Relaxed surfaces of PtGa (P213)

Miller indices refer to the conventional cell with roughly a = 4.9 Å. A slab's termination, or an adsorbate's site, needn't be the most stable one. Unless it was free, the lattice is the bulk crystal's, which may come from another functional.

A (100) slab (8 Ga and 8 Pt atoms), relaxed in r2SCAN:
16
Lattice="4.9193 0 0 0 4.9193 0 0 0 22.5943" pbc="T T F"
Ga 1.64 3.114 7.249
Pt 0.813 0.7 7.339
Ga 3.278 0.762 7.817
Pt 4.113 3.215 8.087
Ga 0.746 1.71 9.67
Pt 1.728 4.144 9.673
Pt 3.198 1.676 10.506
Ga 4.161 4.163 10.489
Pt 0.738 0.784 12.088
Ga 1.702 3.216 12.105
Ga 3.206 0.75 12.924
Pt 4.188 3.235 12.921
Pt 1.653 4.164 14.508
Ga 0.818 1.698 14.777
Pt 3.273 1.76 15.256
Ga 4.1 4.265 15.346

A (100) slab with H added as an adsorbate (16 Ga, 1 H and 16 Pt atoms), relaxed in r2SCAN with the first 20 atoms held:
33
Lattice="4.9193 4.9193 0 -4.9193 4.9193 0 0 0 22.5943" pbc="T T F"
Ga 1.64 3.114 5.999
Ga 1.64 8.034 5.999
Pt -4.106 5.619 6.089
Pt 0.813 5.619 6.089
Ga -1.642 5.681 6.567
Ga 3.278 5.681 6.567
Pt -0.806 3.215 6.837
Pt -0.806 8.135 6.837
Ga 0.746 1.71 8.42
Pt -3.191 4.144 8.423
Pt 1.728 4.144 8.423
Ga 0.746 6.629 8.42
Ga -0.758 4.163 9.239
Ga 4.161 4.163 9.239
Pt -1.722 6.595 9.256
Pt 3.198 6.595 9.256
Pt 0.738 0.784 10.838
Pt 0.738 5.703 10.838
Ga 1.702 3.216 10.855
Ga 1.702 8.135 10.855
Pt -0.723 3.263 11.66
Ga -1.708 5.737 11.705
Ga 3.241 5.695 11.694
Pt -0.731 8.144 11.721
Pt -3.204 4.21 13.218
Pt 1.692 4.218 13.237
Ga 0.911 1.736 13.642
Ga 0.89 6.679 13.604
Pt -1.565 1.822 14.018
Ga -0.776 4.335 14.055
Ga 4.162 4.331 14.149
Pt -1.539 6.832 14.156
H -1.664 6.588 15.714

A (100) slab with H added as an adsorbate (16 Ga, 1 H and 16 Pt atoms), relaxed in r2SCAN with the first 20 atoms held:
33
Lattice="4.9193 4.9193 0 -4.9193 4.9193 0 0 0 22.5943" pbc="T T F"
Ga 1.64 3.114 5.999
Ga 1.64 8.034 5.999
Pt -4.106 5.619 6.089
Pt 0.813 5.619 6.089
Ga -1.642 5.681 6.567
Ga 3.278 5.681 6.567
Pt -0.806 3.215 6.837
Pt -0.806 8.135 6.837
Ga 0.746 1.71 8.42
Pt -3.191 4.144 8.423
Pt 1.728 4.144 8.423
Ga 0.746 6.629 8.42
Ga -0.758 4.163 9.239
Ga 4.161 4.163 9.239
Pt -1.722 6.595 9.256
Pt 3.198 6.595 9.256
Pt 0.738 0.784 10.838
Pt 0.738 5.703 10.838
Ga 1.702 3.216 10.855
Ga 1.702 8.135 10.855
Pt -0.742 3.246 11.674
Ga -1.741 5.65 11.662
Ga 3.219 5.685 11.679
Pt -0.721 8.162 11.676
Pt 1.66 4.168 13.233
Pt -3.363 4.208 13.376
Ga 0.716 6.566 13.405
Ga 0.736 1.731 13.562
Pt -1.748 1.842 14.022
Pt -1.704 6.66 13.979
Ga -0.78 4.313 14.084
Ga 4.026 4.3 14.122
H -2.928 3.149 14.667

A (100) slab with S added as an adsorbate (16 Ga, 16 Pt and 1 S atoms), relaxed in r2SCAN with the first 20 atoms held:
33
Lattice="4.9193 4.9193 0 -4.9193 4.9193 0 0 0 22.5943" pbc="T T F"
Ga 1.64 3.114 5.999
Ga 1.64 8.034 5.999
Pt -4.106 5.619 6.089
Pt 0.813 5.619 6.089
Ga -1.642 5.681 6.567
Ga 3.278 5.681 6.567
Pt -0.806 3.215 6.837
Pt -0.806 8.135 6.837
Ga 0.746 1.71 8.42
Pt -3.191 4.144 8.423
Pt 1.728 4.144 8.423
Ga 0.746 6.629 8.42
Ga -0.758 4.163 9.239
Ga 4.161 4.163 9.239
Pt -1.722 6.595 9.256
Pt 3.198 6.595 9.256
Pt 0.738 0.784 10.838
Pt 0.738 5.703 10.838
Ga 1.702 3.216 10.855
Ga 1.702 8.135 10.855
Ga -1.702 5.678 11.634
Pt -0.709 3.247 11.728
Ga 3.231 5.678 11.725
Pt -0.774 8.184 11.695
Pt -3.192 4.193 13.215
Pt 1.736 4.141 13.37
Ga 0.818 6.578 13.358
Ga 0.793 1.661 13.505
Pt -1.638 6.559 13.993
Pt -1.664 1.945 14.051
Ga -0.716 4.272 14.166
Ga -0.456 8.751 14.298
S 2.916 5.029 15.41

A (100) slab (16 Ga and 16 Pt atoms), relaxed in r2SCAN with the first 20 atoms held:
32
Lattice="4.9193 4.9193 0 -4.9193 4.9193 0 0 0 22.5943" pbc="T T F"
Ga 1.64 3.114 5.999
Ga 1.64 8.034 5.999
Pt -4.106 5.619 6.089
Pt 0.813 5.619 6.089
Ga -1.642 5.681 6.567
Ga 3.278 5.681 6.567
Pt -0.806 3.215 6.837
Pt -0.806 8.135 6.837
Ga 0.746 1.71 8.42
Pt -3.191 4.144 8.423
Pt 1.728 4.144 8.423
Ga 0.746 6.629 8.42
Ga -0.758 4.163 9.239
Ga 4.161 4.163 9.239
Pt -1.722 6.595 9.256
Pt 3.198 6.595 9.256
Pt 0.738 0.784 10.838
Pt 0.738 5.703 10.838
Ga 1.702 3.216 10.855
Ga 1.702 8.135 10.855
Pt -0.73 3.237 11.672
Ga -1.709 5.673 11.675
Ga 3.211 5.671 11.674
Pt -0.731 8.151 11.67
Pt -3.266 4.175 13.246
Pt 1.659 4.178 13.247
Ga 0.823 1.71 13.529
Ga 0.822 6.628 13.539
Pt -1.64 1.766 13.999
Pt -1.641 6.683 14.004
Ga -0.82 4.267 14.097
Ga 4.1 4.265 14.096
